Relaxed structures: amorphous Ni62Pd31Hf7

A learned potential made each cell by melting and quenching, and DFT then relaxed it at 0 K.

A cell of the glass, with its volume free (7 Hf, 62 Ni and 31 Pd atoms), relaxed in r2SCAN:
100
Lattice="10.8159 0 0 0 10.8159 0 0 0 10.8159" pbc="T T T"
Pd 0.843 3.34 0.123
Ni 5.726 7.858 0.106
Ni 9.703 0.066 0.221
Ni 9.284 4.302 0.208
Ni 7.717 1.261 0.332
Hf 3.536 2.902 0.315
Ni 4.418 5.672 0.297
Pd 1.577 9.511 0.54
Ni 9.349 6.563 0.792
Ni 5.935 3.726 0.999
Ni 2.234 5.184 1.082
Pd 4.218 9.565 1.197
Pd 5.441 1.082 1.348
Ni 9.787 2.268 1.359
Ni 7.044 9.838 1.438
Ni 2.783 0.825 1.69
Ni 7.529 7.546 1.715
Pd 9.783 8.964 1.683
Pd 0.851 7.164 1.852
Ni 7.914 5.066 2.048
Ni 0.438 0.565 2.053
Ni 5.812 6.066 2.127
Pd 3.508 7.199 2.222
Ni 4.048 4.544 2.426
Pd 10.526 4.629 2.379
Ni 8.822 0.342 2.497
Pd 1.881 3.117 2.532
Pd 7.624 2.562 2.576
Ni 4.329 2.315 3.063
Pd 2.048 9.475 3.107
Hf 5.599 8.515 3.296
Ni 2.102 5.547 3.521
Pd 9.448 6.863 3.526
Ni 8.159 9.002 3.549
Ni 6.029 4.098 3.612
Ni 4.053 10.761 3.622
Pd 6.537 0.28 3.792
Ni 10.527 10.001 3.875
Hf 9.996 2.022 4.107
Pd 1.81 1.208 4.194
Ni 7.043 6.541 4.234
Ni 4.627 6.005 4.267
Pd 8.741 4.471 4.474
Hf 0.94 7.606 4.503
Ni 3.515 8.174 4.766
Pd 3.396 3.792 4.915
Pd 0.688 4.026 4.981
Ni 7.421 2.358 5.142
Ni 8.652 10.75 5.079
Hf 4.794 1.691 5.468
Ni 9.559 8.55 5.646
Ni 7.122 8.787 5.601
Ni 4.99 9.766 5.627
Ni 2.679 10.277 5.719
Ni 6.468 4.678 5.768
Pd 0.239 0.095 6.121
Pd 2.705 6.24 6.053
Pd 10.462 6.087 6.318
Pd 5.429 7.078 6.348
Ni 6.742 0.243 6.514
Ni 2.469 1.813 6.531
Ni 8.02 6.751 6.607
Ni 1.05 8.671 6.784
Ni 0.217 2.491 6.887
Pd 8.878 1.381 7.042
Hf 8.73 4.016 7.051
Ni 4.51 4.583 7.119
Ni 2.132 4.083 7.194
Ni 3.454 8.644 7.232
Pd 6.304 2.628 7.468
Ni 8.243 9.437 7.575
Pd 4.454 0.325 7.805
Ni 5.876 9.187 7.893
Ni 9.953 7.947 7.956
Ni 1.982 0.109 8.103
Ni 6.676 5.26 8.05
Pd 1.434 6.61 8.341
Ni 3.821 2.673 8.354
Pd 0.067 4.336 8.539
Hf 4.367 6.651 8.744
Pd 10.4 10.307 8.719
Ni 1.642 2.329 8.811
Ni 6.924 7.43 8.758
Ni 7.53 0.495 8.896
Ni 1.769 8.889 9.026
Pd 8.925 6.025 9.106
Pd 9.79 2.041 9.458
Ni 5.178 4.188 9.485
Ni 2.712 4.7 9.468
Ni 4.005 9.02 9.546
Pd 7.537 3.404 9.704
Ni 5.589 1.764 9.781
Ni 3.436 0.544 10.131
Ni 5.911 10.233 10.146
Ni 10.674 8.035 10.203
Pd 8.235 8.924 10.176
Ni 1.085 0.891 10.522
Ni 0.443 5.786 10.524
Ni 2.577 7.207 10.594
Ni 6.881 5.765 10.659

A cell of the glass, with its volume free (7 Hf, 62 Ni and 31 Pd atoms), relaxed in r2SCAN:
100
Lattice="10.8386 0 0 0 10.8386 0 0 0 10.8386" pbc="T T T"
Ni 6.791 10.702 0.023
Ni 1.418 6.314 0.124
Ni 8.477 4.507 0.269
Pd 3.61 2.116 0.398
Ni 4.513 10.529 0.402
Ni 6.051 3.757 0.538
Ni 9.715 2.385 0.648
Pd 8.023 7.037 0.592
Ni 5.515 8.354 0.72
Hf 0.146 8.607 0.762
Ni 3.698 4.451 1.184
Pd 2.059 10.698 1.227
Ni 6.008 1.583 1.32
Ni 8.243 9.341 1.349
Ni 10.297 6.245 1.52
Pd 3.462 6.885 1.465
Ni 1.407 2.877 1.593
Ni 8.203 0.834 1.787
Pd 5.835 5.828 1.971
Ni 7.778 3.122 2.22
Ni 6.02 10.139 2.24
Pd 10.722 0.817 2.315
Ni 10.074 3.932 2.284
Ni 3.709 9.187 2.411
Pd 1.492 5.22 2.519
Ni 4.208 1 2.568
Pd 8.302 5.594 2.837
Pd 5.42 3.37 3.034
Pd 6.937 7.971 2.984
Ni 9.392 7.982 2.958
Ni 3.022 3.202 3.444
Pd 0.654 9.266 3.402
Ni 3.937 5.503 3.537
Ni 8.905 10.278 3.562
Ni 2.42 7.34 3.728
Ni 6.821 0.921 3.766
Pd 2.227 0.632 3.938
Ni 9.068 1.917 3.893
Ni 4.773 7.78 4.047
Pd 0.616 2.853 4.1
Ni 6.272 5.543 4.404
Pd 4.714 10.27 4.432
Hf 0.047 6.616 4.503
Pd 9.392 4.315 4.792
Ni 4.561 1.839 4.876
Ni 7.079 9.402 4.928
Ni 2.144 5.042 5.017
Ni 8.293 7.079 4.995
Ni 10.794 0.369 5.12
Hf 6.971 3.016 5.148
Ni 4.414 4.237 5.432
Ni 9.672 9.019 5.41
Hf 2.38 9.222 5.465
Ni 8.541 0.517 5.731
Hf 2.311 2.532 6.019
Pd 3.726 6.811 6.053
Ni 6.209 7.16 6.081
Ni 10.091 2.369 6.364
Ni 0.374 4.596 6.45
Pd 6.26 0.421 6.513
Pd 7.672 5.092 6.545
Ni 4.973 9.036 6.528
Ni 1.462 6.777 6.761
Pd 3.675 0.334 6.96
Ni 0.506 8.98 7.108
Pd 9.835 6.89 7.168
Pd 5.131 2.721 7.304
Hf 7.698 8.855 7.28
Ni 7.798 2.3 7.364
Ni 2.817 4.522 7.43
Pd 1.089 0.664 7.462
Pd 5.277 5.384 7.614
Ni 9.632 10.487 7.651
Ni 2.931 8.839 7.974
Ni 0.882 3.126 8.242
Pd 9.467 4.38 8.405
Ni 5.313 7.783 8.437
Ni 3.032 2.252 8.634
Ni 7.557 0.281 8.714
Ni 0.884 5.393 8.691
Pd 7.688 6.56 8.782
Ni 5.316 10.083 8.824
Pd 9.673 1.839 8.909
Ni 0.919 7.668 9.03
Pd 6.933 3.887 9.051
Pd 3.168 6.43 9.066
Ni 9.505 8.593 9.24
Ni 3.062 0.052 9.424
Ni 0.805 9.933 9.396
Ni 5.458 1.532 9.561
Ni 4.438 3.944 9.557
Ni 7.135 8.761 9.819
Ni 9.98 6.376 9.996
Ni 2.22 4.022 10.159
Hf 1.056 1.55 10.318
Pd 5.539 6.107 10.291
Ni 7.662 2.067 10.515
Pd 2.82 8.654 10.55
Pd 9.505 10.715 10.617
Ni 0.036 4.294 10.831

A cell of the glass, with its volume free (7 Hf, 62 Ni and 31 Pd atoms), relaxed in r2SCAN:
100
Lattice="10.8405 0 0 0 10.8405 0 0 0 10.8405" pbc="T T T"
Ni 6.141 8.937 0.012
Ni 1.884 1.713 0.293
Hf 9.214 9.846 0.357
Ni 2.043 10.093 0.442
Ni 7.951 7.533 0.559
Ni 9.211 5.432 0.724
Hf 10.4 3.017 0.834
Ni 3.83 2.898 0.904
Pd 1.851 7.51 0.856
Ni 7.769 3.47 0.99
Ni 6.896 10.705 1.243
Ni 0.666 5.508 1.341
Pd 5.229 6.913 1.255
Ni 5.562 4.271 1.495
Ni 6.068 1.987 1.647
Ni 3.286 5.274 1.801
Ni 4.417 9.505 1.807
Pd 0.248 0.478 1.871
Ni 8.616 1.401 1.92
Pd 10.233 7.897 1.999
Ni 3.063 0.786 2.066
Pd 1.683 3.423 2.407
Pd 7.393 5.832 2.422
Ni 6.709 8.63 2.542
Pd 1.786 9.313 2.829
Ni 3.464 7.421 2.921
Ni 4.162 2.611 3.138
Pd 8.86 9.974 3.086
Ni 8.479 3.504 3.168
Pd 9.981 5.429 3.223
Pd 5.822 0.311 3.472
Ni 10.323 2.157 3.63
Ni 1.831 5.917 3.637
Pd 5.001 5.006 3.714
Ni 6.394 2.848 3.943
Ni 3.48 10.641 4.089
Ni 8.174 1.237 4.172
Pd 8.559 7.559 4.232
Ni 4.862 8.828 4.161
Pd 1.921 1.706 4.312
Ni 6.203 7.025 4.401
Pd 0.318 7.708 4.573
Hf 0.133 10.45 4.7
Pd 0.593 4.054 4.897
Ni 7.622 5.046 4.864
Ni 7.084 9.495 5.029
Ni 3.817 6.699 5.147
Ni 2.635 8.636 5.145
Hf 3.155 4.273 5.429
Pd 4.379 1.93 5.512
Ni 8.872 3.034 5.543
Ni 9.796 5.863 5.723
Ni 6.637 1.02 5.858
Ni 0.062 1.864 6.027
Ni 4.858 10.303 6.096
Ni 6.455 3.361 6.222
Ni 5.594 5.458 6.202
Ni 8.918 0.668 6.313
Pd 2.389 10.832 6.337
Pd 1.682 6.308 6.487
Pd 9.292 9.085 6.518
Pd 5.388 8.005 6.621
Hf 7.699 7.021 6.831
Ni 0.865 8.801 6.792
Pd 2.212 2.484 7.142
Ni 8.325 4.581 7.176
Pd 10.767 4.25 7.436
Ni 7.072 10.082 7.363
Ni 0.183 0.076 7.535
Ni 4.517 3.734 7.658
Ni 3.975 6.204 7.766
Pd 3.041 8.585 7.768
Pd 10.332 6.997 7.944
Pd 7.434 1.999 8.037
Pd 4.874 1.13 8.07
Ni 9.868 2.015 8.19
Ni 2.287 4.652 8.409
Ni 6.381 4.948 8.409
Ni 5.219 9.509 8.656
Ni 9.041 10.642 8.678
Pd 2.363 0.328 8.996
Ni 1.847 6.796 9.25
Ni 5.916 7.177 9.158
Ni 7.886 8.631 9.156
Ni 0.865 2.831 9.312
Ni 8.363 6.307 9.256
Pd 0.569 9.143 9.411
Ni 3.338 2.707 9.456
Pd 8.718 3.863 9.545
Ni 6.853 0.019 9.652
Ni 0.111 5.125 9.813
Ni 10.808 0.734 10.052
Pd 5.9 2.887 10.075
Hf 4.235 5.271 10.13
Pd 3.769 8.386 10.288
Ni 8.44 1.515 10.42
Ni 10.242 7.265 10.457
Hf 4.458 0.438 10.734
Ni 6.828 5.4 10.713
Ni 2.03 4.216 10.822

A cell of the glass, with its volume free (7 Hf, 62 Ni and 31 Pd atoms), relaxed in r2SCAN:
100
Lattice="10.8277 0 0 0 10.8277 0 0 0 10.8277" pbc="T T T"
Pd 2.508 7.21 0.139
Pd 7.758 0.607 0.235
Pd 6.11 3.133 0.328
Ni 6.436 7.392 0.291
Ni 10.637 7.982 0.577
Ni 2.855 4.5 0.679
Ni 0.544 5.764 0.693
Ni 3.612 2.192 0.845
Ni 8.289 9.015 0.782
Ni 8.806 6.716 1.23
Ni 5.99 9.673 1.19
Ni 6.993 5.277 1.271
Ni 10.34 10.341 1.29
Pd 1.288 1.346 1.357
Ni 9.417 4.488 1.474
Ni 4.748 6.166 1.586
Pd 3.534 10.615 1.65
Pd 9.544 1.925 1.938
Ni 4.653 3.933 2.061
Ni 4.144 8.255 2.056
Hf 5.747 1.284 2.168
Ni 2.422 6.17 2.308
Pd 1.509 8.61 2.296
Pd 0.987 3.964 2.364
Ni 7.434 3.385 2.649
Hf 6.874 7.783 2.88
Pd 9.619 8.616 2.891
Pd 7.779 10.585 2.882
Ni 2.959 2.625 3.005
Hf 10.777 6.347 3.302
Ni 1.589 0.031 3.388
Ni 5.947 5.3 3.438
Ni 8.283 5.652 3.373
Ni 5.365 9.783 3.573
Ni 9.684 3.771 3.74
Ni 10.14 0.061 3.917
Ni 3.438 4.929 3.865
Ni 5.423 2.972 4.014
Ni 3.859 0.85 4.105
Ni 3.151 9.286 4.071
Ni 8.428 1.823 4.3
Ni 4.621 7.211 4.256
Pd 0.771 2.098 4.398
Ni 2.214 7.067 4.431
Ni 6.197 0.892 4.844
Ni 0.667 9.035 4.803
Ni 7.49 3.969 5.097
Pd 1.06 4.662 5.095
Pd 8.9 7.897 5.255
Ni 6.994 6.34 5.353
Pd 3.302 2.955 5.487
Ni 5.085 4.895 5.521
Ni 9.415 5.439 5.493
Ni 6.303 8.681 5.486
Pd 8.15 10.442 5.612
Ni 4.501 10.254 5.821
Pd 1.991 0.158 5.979
Ni 9.857 3.19 5.99
Ni 10.219 0.891 6.201
Ni 3.079 8.379 6.214
Ni 5.725 2.746 6.302
Ni 2.923 5.762 6.326
Pd 0.532 7.058 6.351
Ni 7.937 2.025 6.6
Ni 5.031 6.927 6.614
Ni 10.04 9.413 6.904
Hf 1.518 2.663 7.274
Ni 6.421 5.142 7.447
Pd 6.109 0.377 7.477
Ni 7.708 8.869 7.546
Ni 4.232 4.284 7.637
Pd 8.665 6.554 7.609
Ni 4.001 1.853 7.731
Pd 10.821 4.796 7.744
Ni 1.319 8.997 7.702
Ni 5.221 8.951 7.697
Ni 8.434 4.054 7.794
Ni 0.538 0.316 8.187
Ni 10.071 2.38 8.256
Pd 3.276 10.34 8.282
Pd 8.56 0.452 8.417
Hf 3.241 7.241 8.439
Pd 6.423 2.807 8.641
Ni 6.321 7.22 8.674
Pd 2.232 4.872 9.08
Pd 0.49 7.102 9.127
Pd 9.964 9.43 9.504
Ni 6.867 9.478 9.646
Pd 2.198 1.568 9.653
Ni 4.066 3.217 9.672
Ni 7.303 5.27 9.711
Ni 8.457 7.512 9.826
Ni 9.599 5.417 9.976
Pd 4.803 5.61 9.977
Pd 5.067 0.716 10.107
Pd 4.446 8.851 10.237
Ni 10.385 1.009 10.283
Hf 8.606 3.012 10.316
Pd 0.396 3.422 10.503
Hf 1.65 9.816 10.471

A cell of the glass, with its volume free (7 Hf, 62 Ni and 31 Pd atoms), relaxed in r2SCAN:
100
Lattice="10.8213 0 0 0 10.8213 0 0 0 10.8213" pbc="T T T"
Pd 1.852 3.435 0.112
Ni 4.228 2.801 0.176
Ni 9.058 6.504 0.23
Pd 2.97 10.004 0.19
Pd 8.871 0.35 0.284
Pd 3.533 5.524 0.344
Pd 6.745 2.225 0.366
Ni 10.561 4.563 0.358
Pd 0.646 6.941 0.467
Pd 7.322 8.596 0.584
Ni 8.305 4.269 0.79
Pd 0.621 9.44 1.43
Pd 4.652 0.942 1.681
Pd 2.162 1.381 1.748
Pd 5.773 4.342 1.745
Ni 4.992 9.218 1.721
Ni 6.937 0.021 1.827
Ni 5.303 6.886 1.852
Pd 2.869 7.638 1.917
Ni 7.638 6.261 2.141
Ni 10.653 0.82 2.249
Ni 1.487 5.289 2.191
Ni 9.437 7.792 2.216
Ni 0.37 3.171 2.265
Pd 8.673 2.22 2.384
Ni 9.914 5.334 2.507
Ni 9.078 10.016 2.546
Hf 3.421 3.623 2.554
Ni 6.226 2.151 3.147
Hf 2.817 9.979 3.101
Ni 0.63 7.394 3.196
Pd 7.053 8.503 3.208
Ni 7.797 4.31 3.408
Ni 5.372 10.518 3.695
Ni 6.051 5.879 3.874
Ni 0.251 9.68 3.946
Ni 7.633 0.299 4.037
Ni 1.186 1.526 3.99
Pd 3.301 5.79 4.095
Ni 3.696 1.471 4.17
Pd 4.595 8.117 4.22
Ni 8.943 6.51 4.343
Ni 9.81 0.85 4.547
Hf 10.15 3.543 4.58
Ni 0.841 5.542 4.567
Ni 2.186 3.402 4.772
Pd 5.083 3.654 4.845
Ni 8.872 9.102 4.825
Ni 7.849 2.459 4.919
Ni 2.089 8.172 4.875
Ni 5.771 1.249 5.397
Ni 6.893 7.385 5.423
Ni 10.642 7.754 5.622
Ni 6.637 9.646 5.563
Pd 2.012 10.68 5.592
Ni 4.36 10.149 5.825
Pd 7.538 4.798 5.909
Ni 5.091 6.104 6.073
Ni 0.498 1.745 6.315
Ni 10.098 5.481 6.338
Ni 10.477 10.122 6.326
Ni 8.295 0.61 6.38
Ni 3.243 4.633 6.43
Ni 3.693 7.994 6.669
Hf 3.435 1.923 6.82
Ni 1.018 4.003 6.806
Pd 1.686 6.486 6.826
Ni 8.509 6.973 6.884
Ni 6.845 2.502 7.065
Ni 1.523 8.931 7.246
Ni 8.44 9.226 7.186
Pd 9.337 3.023 7.263
Ni 5.26 4.047 7.393
Pd 6.092 0.106 7.61
Pd 5.971 8.241 7.75
Ni 1.497 0.418 8.048
Ni 6.724 5.805 8.083
Pd 10.439 7.705 8.333
Pd 3.669 10.005 8.312
Pd 9.866 0.526 8.406
Pd 4.083 6.115 8.405
Ni 0.806 2.645 8.656
Ni 3.173 3.629 8.699
Ni 5.207 2.107 8.868
Hf 9.376 5.196 8.861
Ni 7.664 1.403 9.006
Pd 1.228 5.278 9.141
Ni 8.02 7.54 9.135
Ni 7.389 3.709 9.152
Ni 7.863 9.867 9.276
Hf 2.355 7.751 9.473
Ni 2.979 1.384 9.605
Ni 0.754 9.598 9.568
Ni 5.268 4.329 9.729
Ni 9.463 2.732 10.073
Pd 4.839 7.997 10.283
Hf 5.609 10.645 10.257
Pd 0.583 1.019 10.557
Pd 6.654 6.038 10.61
Ni 9.654 8.768 10.556

A cell of the glass, with its volume free (7 Hf, 62 Ni and 31 Pd atoms), relaxed in r2SCAN:
100
Lattice="10.8337 0 0 0 10.8337 0 0 0 10.8337" pbc="T T T"
Ni 8.548 3.836 0.215
Ni 6.189 4.399 0.372
Ni 1.827 6.223 0.367
Pd 5.773 8.782 0.353
Pd 7.788 10.781 0.355
Ni 3.833 4.838 0.465
Pd 10.48 7.836 0.51
Ni 3.286 8.043 0.844
Ni 3.786 10.377 0.837
Ni 10.498 5.285 0.878
Hf 4.344 2.302 0.958
Pd 9.857 1.549 1.173
Pd 1.788 1.263 1.256
Ni 7.254 2.317 1.498
Pd 8.148 6.227 1.459
Pd 1.748 3.995 1.669
Pd 5.536 6.465 1.705
Ni 5.842 0.095 1.795
Ni 7.668 8.839 2.107
Hf 10.226 9.908 2.122
Pd 3.057 6.343 2.549
Pd 1.916 9.068 2.518
Ni 6.834 4.334 2.596
Ni 0.682 6.825 2.646
Ni 4.688 8.669 2.808
Ni 4.324 4.267 2.873
Ni 3.78 0.309 2.979
Pd 8.086 0.591 3.054
Pd 9.929 4.846 3.211
Ni 9.367 7.466 3.224
Pd 5.59 2.135 3.388
Pd 0.106 2.441 3.354
Ni 2.862 2.378 3.366
Ni 1.47 0.367 3.724
Ni 6.775 7.875 4.062
Ni 7.819 5.695 4.18
Ni 4.963 6.384 4.157
Pd 1.884 4.599 4.329
Hf 8.314 2.924 4.351
Ni 8.646 9.381 4.35
Hf 5.889 10.32 4.351
Ni 0.233 8.839 4.482
Ni 10.194 0.425 4.679
Ni 5.985 4.288 4.807
Pd 3.117 9.624 4.787
Ni 0.118 6.365 4.965
Hf 2.507 7.199 4.951
Ni 3.939 3.315 5.246
Ni 3.81 1.025 5.565
Pd 1.537 2.188 5.633
Pd 8.007 0.53 5.837
Ni 5.973 2 5.789
Pd 10.416 3.907 5.833
Pd 8.917 7.311 5.767
Ni 4.91 8.296 5.808
Ni 1.175 10.512 6.084
Ni 4.028 5.472 6.188
Pd 6.379 6.447 6.249
Ni 7.217 8.954 6.301
Pd 7.95 4.429 6.517
Ni 9.813 9.616 6.537
Ni 0.778 8.052 6.764
Ni 5.739 10.687 6.913
Pd 1.603 5.55 6.955
Ni 5.519 3.821 7.146
Hf 10.176 1.281 7.385
Pd 3.386 9.96 7.407
Ni 3.156 3.506 7.478
Ni 10.069 6.045 7.499
Ni 3.419 7.36 7.567
Ni 2.113 1.251 7.799
Ni 4.533 1.663 7.865
Pd 7.277 2.004 7.873
Ni 0.958 3.253 8.124
Ni 7.862 7.284 8.082
Ni 5.174 5.772 8.318
Pd 5.67 8.438 8.343
Ni 0.826 10.024 8.332
Pd 8.027 10.174 8.424
Pd 9.446 3.704 8.536
Ni 9.935 8.281 8.62
Ni 7.041 4.453 8.986
Ni 2.927 5.256 9.073
Pd 1.502 7.563 9.148
Ni 4.719 3.541 9.409
Ni 0.575 5.247 9.411
Hf 5.592 0.077 9.568
Ni 0.616 1.21 9.707
Ni 8.94 1.622 9.738
Ni 3.598 9.108 9.65
Ni 3.109 0.746 9.788
Pd 9.052 6.043 9.801
Ni 2.434 3.079 10.032
Ni 6.614 6.585 10.109
Ni 4.268 6.86 10.071
Ni 9.954 10.212 10.087
Ni 6.624 2.333 10.164
Ni 8.194 8.41 10.395
Ni 0.103 3.283 10.581
Pd 1.454 9.764 10.775
